Relaxed structures: C2/m CoGe(100) on F-43m SiC(110)

3 cells of CoGe(100) on 4 of SiC(110), with [011] along [1-10]; the film is strained by +3.3% and −4.1% in the plane and +0.9% along its normal. The learned potential PET-MAD placed the film on the substrate, for up to three pairs of terminations. DFT then relaxed up to 6 Å on each side of the interface, with the rest of the substrate held and the rest of the film rigid, and the same atoms of each slab alone.

The interface (48 C, 36 Co, 36 Ge and 48 Si atoms), relaxed in r2SCAN+rVV10:
168
Lattice="6.1523 0 0 0 8.7007 0 0 0 48" pbc="T T F"
C 3.074 1.129 6.853
C 6.15 1.129 6.853
C 3.074 5.479 6.853
C 6.15 5.479 6.853
Si 1.534 1.952 7.09
Si 4.611 1.952 7.09
Si 1.534 6.303 7.09
Si 4.611 6.303 7.09
Si 3.075 0.003 8.322
Si 6.151 0.003 8.322
Si 3.075 4.353 8.322
Si 6.151 4.353 8.322
C 1.536 3.291 8.359
C 4.612 3.291 8.359
C 1.536 7.641 8.359
C 4.612 7.641 8.359
C 3.075 1.085 9.903
C 6.151 1.085 9.903
Si 1.537 2.173 9.93
Si 4.613 2.173 9.93
C 3.075 5.435 9.903
C 6.151 5.435 9.903
Si 1.537 6.523 9.93
Si 4.613 6.523 9.93
Si 3.075 0.003 11.444
Si 6.151 0.003 11.444
C 1.536 3.267 11.448
C 4.613 3.267 11.448
Si 3.075 4.353 11.444
Si 6.151 4.353 11.444
C 1.536 7.617 11.448
C 4.613 7.617 11.448
C 0 1.088 12.983
C 3.076 1.088 12.983
Si 1.538 2.175 12.983
Si 4.614 2.175 12.983
C 0 5.438 12.983
C 3.076 5.438 12.983
Si 1.538 6.526 12.983
Si 4.614 6.526 12.983
Si 0 0 14.521
Si 3.076 0 14.521
C 1.538 3.263 14.521
C 4.614 3.263 14.521
Si 0 4.35 14.521
Si 3.076 4.35 14.521
C 1.538 7.613 14.521
C 4.614 7.613 14.521
C 0 1.088 16.059
C 3.076 1.088 16.059
Si 1.538 2.175 16.059
Si 4.614 2.175 16.059
C 0 5.438 16.059
C 3.076 5.438 16.059
Si 1.538 6.526 16.059
Si 4.614 6.526 16.059
Si 0 0 17.597
Si 3.076 0 17.597
C 1.538 3.263 17.597
C 4.614 3.263 17.597
Si 0 4.35 17.597
Si 3.076 4.35 17.597
C 1.538 7.613 17.597
C 4.614 7.613 17.597
C 3.076 1.091 19.134
C 6.147 1.091 19.13
Si 1.534 2.176 19.141
Si 4.612 2.179 19.137
C 3.073 5.434 19.143
C 6.15 5.437 19.142
Si 1.536 6.524 19.126
Si 4.611 6.523 19.141
C 1.535 7.628 20.642
Si 3.081 0.001 20.669
C 1.527 3.261 20.682
C 4.611 3.262 20.678
Si 3.068 4.336 20.684
Si 6.147 4.346 20.688
C 4.61 7.599 20.683
Si 6.14 8.699 20.658
Si 1.538 6.515 22.143
C 3.069 1.126 22.198
C 6.145 1.103 22.197
Si 1.53 2.179 22.24
Si 4.608 2.191 22.233
C 0.017 5.445 22.228
C 3.051 5.44 22.222
Si 4.602 6.494 22.244
C 1.556 7.612 23.622
Si 6.125 8.586 23.606
C 4.621 3.386 23.659
C 4.574 7.633 23.667
Si 3.062 8.681 23.666
C 1.552 3.206 23.793
Si 3.007 4.324 23.758
Si 0.059 4.353 23.797
Ge 1.721 6.575 25.263
Co 2.24 2.243 25.493
Co 4.425 8.288 25.502
Ge 4.557 3.478 25.638
Ge 0.264 0.945 25.721
Co 0.075 5.162 26.027
Co 2.718 4.75 26.373
Ge 2.604 0.199 26.911
Ge 4.435 6.372 26.873
Co 0.441 7.592 26.899
Co 4.521 1.639 26.963
Ge 0.68 3.161 26.99
Ge 1.502 6.04 28.164
Ge 3.545 3.253 28.252
Ge 5.613 0.278 28.455
Co 1.498 3.918 29.029
Co 3.518 5.426 29.015
Co 5.61 6.762 29.047
Co 3.522 1.047 29.107
Co 5.596 2.476 29.099
Co 1.546 8.209 29.083
Ge 1.488 1.735 29.879
Ge 5.578 4.635 29.877
Ge 3.615 7.576 29.899
Ge 4.575 1.738 31.163
Ge 2.525 4.639 31.163
Ge 0.474 7.539 31.163
Co 2.525 0.29 31.346
Co 0.475 3.19 31.346
Co 4.576 6.09 31.346
Co 2.776 2.646 32.556
Co 0.725 5.546 32.556
Co 4.827 8.447 32.556
Ge 0.727 1.2 32.742
Ge 4.828 4.1 32.742
Ge 2.777 7 32.742
Ge 3.771 1.171 34.023
Ge 1.721 4.071 34.023
Ge 5.822 6.971 34.023
Co 5.837 0.455 34.826
Co 1.735 1.907 34.828
Co 3.786 3.355 34.826
Co 5.837 4.808 34.828
Co 1.735 6.255 34.826
Co 3.786 7.708 34.828
Ge 5.849 2.643 35.63
Ge 3.799 5.543 35.63
Ge 1.748 8.444 35.63
Ge 2.741 2.62 36.907
Ge 0.69 5.52 36.907
Ge 4.792 8.421 36.907
Co 0.687 1.17 37.096
Co 4.789 4.07 37.096
Co 2.738 6.97 37.096
Co 2.984 0.617 38.258
Co 0.933 3.517 38.258
Co 5.035 6.417 38.258
Ge 5.047 2.075 38.461
Ge 2.997 4.975 38.461
Ge 0.946 7.875 38.461
Ge 1.932 2.048 39.806
Ge 6.034 4.948 39.806
Ge 3.983 7.849 39.806
Co 4.028 1.355 40.463
Co 6.044 2.781 40.545
Co 1.977 4.255 40.463
Co 3.993 5.681 40.545
Co 6.079 7.155 40.463
Co 1.942 8.581 40.545
Ge 6.039 0.602 41.185
Ge 3.989 3.502 41.185
Ge 1.938 6.403 41.185

The strained slab of C2/m CoGe(100) alone (36 Co and 36 Ge atoms), relaxed in r2SCAN+rVV10:
72
Lattice="6.1523 0 0 0 8.7007 0 0 0 28.8" pbc="T T F"
Ge 0.314 0.923 6.556
Ge 4.415 3.823 6.556
Ge 2.365 6.723 6.556
Co 2.314 2.337 6.889
Co 0.264 5.237 6.89
Co 4.365 8.137 6.89
Co 4.584 1.767 7.812
Co 2.534 4.667 7.812
Co 0.483 7.567 7.812
Ge 2.52 0.308 8.013
Ge 0.469 3.208 8.013
Ge 4.571 6.108 8.013
Ge 5.552 0.275 9.287
Ge 3.502 3.176 9.287
Ge 1.451 6.076 9.287
Co 3.511 1.009 10.096
Co 5.559 2.456 10.11
Co 1.46 3.909 10.096
Co 3.509 5.356 10.11
Co 5.562 6.809 10.096
Co 1.458 8.256 10.11
Ge 1.474 1.742 10.917
Ge 5.575 4.642 10.917
Ge 3.524 7.543 10.917
Ge 4.536 1.729 12.197
Ge 2.485 4.63 12.197
Ge 0.434 7.53 12.197
Co 2.486 0.281 12.379
Co 0.435 3.181 12.379
Co 4.537 6.081 12.379
Co 2.736 2.637 13.589
Co 0.686 5.537 13.589
Co 4.787 8.438 13.589
Ge 0.687 1.191 13.775
Ge 4.789 4.091 13.775
Ge 2.738 6.991 13.775
Ge 3.732 1.161 15.056
Ge 1.681 4.062 15.056
Ge 5.782 6.962 15.056
Co 5.797 0.446 15.859
Co 1.696 1.898 15.861
Co 3.747 3.346 15.859
Co 5.797 4.799 15.861
Co 1.696 6.246 15.859
Co 3.746 7.699 15.861
Ge 5.81 2.634 16.663
Ge 3.759 5.534 16.663
Ge 1.708 8.434 16.663
Ge 2.701 2.611 17.94
Ge 0.65 5.511 17.94
Ge 4.752 8.412 17.94
Co 0.648 1.161 18.129
Co 4.749 4.061 18.129
Co 2.698 6.961 18.129
Co 2.945 0.608 19.291
Co 0.894 3.508 19.291
Co 4.995 6.408 19.291
Ge 5.008 2.066 19.494
Ge 2.957 4.966 19.494
Ge 0.906 7.866 19.494
Ge 1.892 2.039 20.839
Ge 5.994 4.939 20.839
Ge 3.943 7.84 20.839
Co 3.988 1.345 21.496
Co 1.938 4.246 21.496
Co 6.039 7.146 21.496
Co 6.004 2.772 21.579
Co 3.953 5.672 21.579
Co 1.903 8.572 21.579
Ge 6 0.593 22.218
Ge 3.949 3.493 22.218
Ge 1.898 6.394 22.218

The interface (48 C, 36 Co, 36 Ge and 48 Si atoms), relaxed in r2SCAN+rVV10:
168
Lattice="6.1523 0 0 0 8.7007 0 0 0 48" pbc="T T F"
C 3.074 1.129 6.971
C 6.15 1.129 6.971
C 3.074 5.479 6.971
C 6.15 5.479 6.971
Si 1.534 1.952 7.209
Si 4.611 1.952 7.209
Si 1.534 6.303 7.209
Si 4.611 6.303 7.209
Si 3.075 0.003 8.44
Si 6.151 0.003 8.44
Si 3.075 4.353 8.44
Si 6.151 4.353 8.44
C 1.536 3.291 8.478
C 4.612 3.291 8.478
C 1.536 7.641 8.478
C 4.612 7.641 8.478
C 3.075 1.085 10.022
C 6.151 1.085 10.022
Si 1.537 2.173 10.049
Si 4.613 2.173 10.049
C 3.075 5.435 10.022
C 6.151 5.435 10.022
Si 1.537 6.523 10.049
Si 4.613 6.523 10.049
Si 3.075 0.003 11.563
Si 6.151 0.003 11.563
C 1.536 3.267 11.567
C 4.613 3.267 11.567
Si 3.075 4.353 11.563
Si 6.151 4.353 11.563
C 1.536 7.617 11.567
C 4.613 7.617 11.567
C 0 1.088 13.102
C 3.076 1.088 13.102
Si 1.538 2.175 13.102
Si 4.614 2.175 13.102
C 0 5.438 13.102
C 3.076 5.438 13.102
Si 1.538 6.526 13.102
Si 4.614 6.526 13.102
Si 0 0 14.64
Si 3.076 0 14.64
C 1.538 3.263 14.64
C 4.614 3.263 14.64
Si 0 4.35 14.64
Si 3.076 4.35 14.64
C 1.538 7.613 14.64
C 4.614 7.613 14.64
C 0 1.088 16.178
C 3.076 1.088 16.178
Si 1.538 2.175 16.178
Si 4.614 2.175 16.178
C 0 5.438 16.178
C 3.076 5.438 16.178
Si 1.538 6.526 16.178
Si 4.614 6.526 16.178
Si 0 0 17.716
Si 3.076 0 17.716
C 1.538 3.263 17.716
C 4.614 3.263 17.716
Si 0 4.35 17.716
Si 3.076 4.35 17.716
C 1.538 7.613 17.716
C 4.614 7.613 17.716
C 3.075 1.099 19.244
C 0.001 5.439 19.249
C 0 1.086 19.267
Si 1.534 2.177 19.261
Si 4.619 2.176 19.252
C 3.076 5.436 19.257
Si 1.538 6.527 19.251
Si 4.615 6.529 19.257
Si 3.074 0.017 20.769
Si 6.151 0.004 20.821
C 1.535 3.253 20.816
C 4.625 3.25 20.792
Si 0 4.346 20.78
Si 3.082 4.332 20.788
C 1.543 7.631 20.782
C 4.602 7.633 20.791
C 3.081 1.113 22.32
C 3.07 5.449 22.312
C 6.142 5.508 22.252
Si 1.544 6.527 22.29
Si 4.608 6.541 22.328
C 0.01 1.055 22.405
Si 1.522 2.162 22.381
Si 4.641 2.17 22.356
Si 3.127 8.592 23.691
C 4.613 3.314 23.793
C 1.435 3.356 23.831
Si 3.073 4.256 23.766
Si 6.066 4.539 23.812
C 1.587 7.574 23.831
C 4.645 7.551 23.896
Si 0.034 8.642 23.991
Ge 1.991 6.167 25.299
Ge 0.334 2.884 25.504
Co 4.257 2.542 25.697
Co 2.093 8.36 25.73
Ge 4.198 0.263 25.926
Co 2.302 3.959 25.855
Co 4.223 6.701 25.876
Co 0.095 5.174 26.032
Co 0.09 0.845 26.192
Ge 2.215 1.731 26.8
Ge 4.255 4.54 26.874
Ge 0.218 7.341 26.913
Ge 1.162 4.547 28.12
Ge 5.281 1.669 28.187
Ge 3.249 7.373 28.156
Co 1.307 0.17 28.291
Co 3.207 3.102 28.28
Co 5.241 5.972 28.326
Co 3.547 0.705 29.532
Co 5.558 3.61 29.529
Co 1.444 6.511 29.516
Ge 1.484 2.155 29.705
Ge 3.504 5.039 29.726
Ge 5.593 7.966 29.696
Ge 4.523 2.173 30.994
Ge 0.422 5.073 30.994
Ge 2.473 7.974 30.994
Co 2.487 1.436 31.799
Co 0.437 2.889 31.797
Co 4.538 4.336 31.799
Co 2.487 5.789 31.797
Co 0.436 7.237 31.799
Co 4.538 8.689 31.797
Ge 0.449 0.701 32.601
Ge 2.5 3.601 32.601
Ge 4.551 6.501 32.601
Ge 3.491 0.728 33.885
Ge 5.542 3.628 33.885
Ge 1.441 6.529 33.885
Co 1.442 2.177 34.067
Co 3.492 5.077 34.067
Co 5.543 7.977 34.067
Co 3.743 2.721 35.277
Co 5.794 5.621 35.277
Co 1.692 8.521 35.277
Ge 5.795 1.267 35.463
Ge 1.694 4.167 35.463
Ge 3.744 7.067 35.463
Ge 2.7 1.284 36.749
Ge 4.751 4.184 36.749
Ge 0.649 7.085 36.749
Co 0.665 0.549 37.549
Co 4.769 1.999 37.533
Co 2.716 3.449 37.549
Co 0.667 4.899 37.533
Co 4.767 6.349 37.549
Co 2.718 7.799 37.533
Ge 0.675 2.717 38.341
Ge 2.726 5.617 38.341
Ge 4.777 8.517 38.341
Ge 3.707 2.747 39.625
Ge 5.758 5.647 39.625
Ge 1.656 8.548 39.625
Co 5.758 1.298 39.834
Co 1.656 4.198 39.834
Co 3.707 7.098 39.834
Co 1.92 1.836 40.835
Co 3.971 4.736 40.835
Co 6.022 7.636 40.835
Ge 3.895 0.44 41.078
Ge 5.945 3.34 41.078
Ge 1.844 6.241 41.078

The strained slab of C2/m CoGe(100) alone (36 Co and 36 Ge atoms), relaxed in r2SCAN+rVV10:
72
Lattice="6.1523 0 0 0 8.7007 0 0 0 28.8" pbc="T T F"
Ge 4.277 0.208 6.491
Ge 0.177 3.108 6.489
Ge 2.224 6.01 6.489
Co 4.286 2.381 7.174
Co 0.182 5.279 7.174
Co 2.234 8.181 7.172
Co 0.104 0.984 7.264
Co 2.156 3.886 7.265
Co 4.204 6.783 7.265
Ge 2.214 1.667 7.863
Ge 4.266 4.566 7.871
Ge 0.163 7.467 7.862
Ge 5.263 1.682 9.288
Ge 1.162 4.583 9.288
Ge 3.212 7.483 9.287
Co 1.188 0.217 9.397
Co 3.238 3.115 9.399
Co 5.292 6.019 9.398
Co 3.498 0.759 10.687
Co 5.548 3.66 10.687
Co 1.448 6.56 10.687
Ge 1.47 2.198 10.827
Ge 3.521 5.099 10.827
Ge 5.572 7.999 10.827
Ge 4.512 2.22 12.139
Ge 0.411 5.12 12.139
Ge 2.462 8.02 12.139
Co 4.527 0.035 12.943
Co 2.476 1.483 12.945
Co 0.426 2.935 12.943
Co 4.527 4.383 12.945
Co 2.476 5.836 12.943
Co 0.425 7.283 12.945
Ge 0.438 0.747 13.746
Ge 2.489 3.648 13.746
Ge 4.54 6.548 13.746
Ge 3.48 0.775 15.03
Ge 5.531 3.675 15.03
Ge 1.43 6.575 15.03
Co 1.431 2.223 15.213
Co 3.481 5.124 15.213
Co 5.532 8.024 15.213
Co 3.732 2.767 16.423
Co 5.783 5.668 16.423
Co 1.681 8.568 16.423
Ge 5.784 1.313 16.609
Ge 1.682 4.214 16.609
Ge 3.733 7.114 16.609
Ge 2.689 1.331 17.895
Ge 4.74 4.231 17.895
Ge 0.638 7.131 17.895
Co 0.654 0.595 18.695
Co 4.758 2.046 18.678
Co 2.705 3.496 18.695
Co 0.656 4.946 18.678
Co 4.756 6.396 18.695
Co 2.707 7.846 18.678
Ge 0.664 2.763 19.486
Ge 2.715 5.664 19.486
Ge 4.766 8.564 19.486
Ge 3.696 2.794 20.77
Ge 5.747 5.694 20.77
Ge 1.645 8.595 20.77
Co 5.747 1.344 20.979
Co 1.645 4.245 20.979
Co 3.696 7.145 20.979
Co 1.909 1.882 21.98
Co 3.96 4.783 21.98
Co 6.011 7.683 21.98
Ge 3.883 0.487 22.224
Ge 5.934 3.387 22.224
Ge 1.833 6.287 22.224
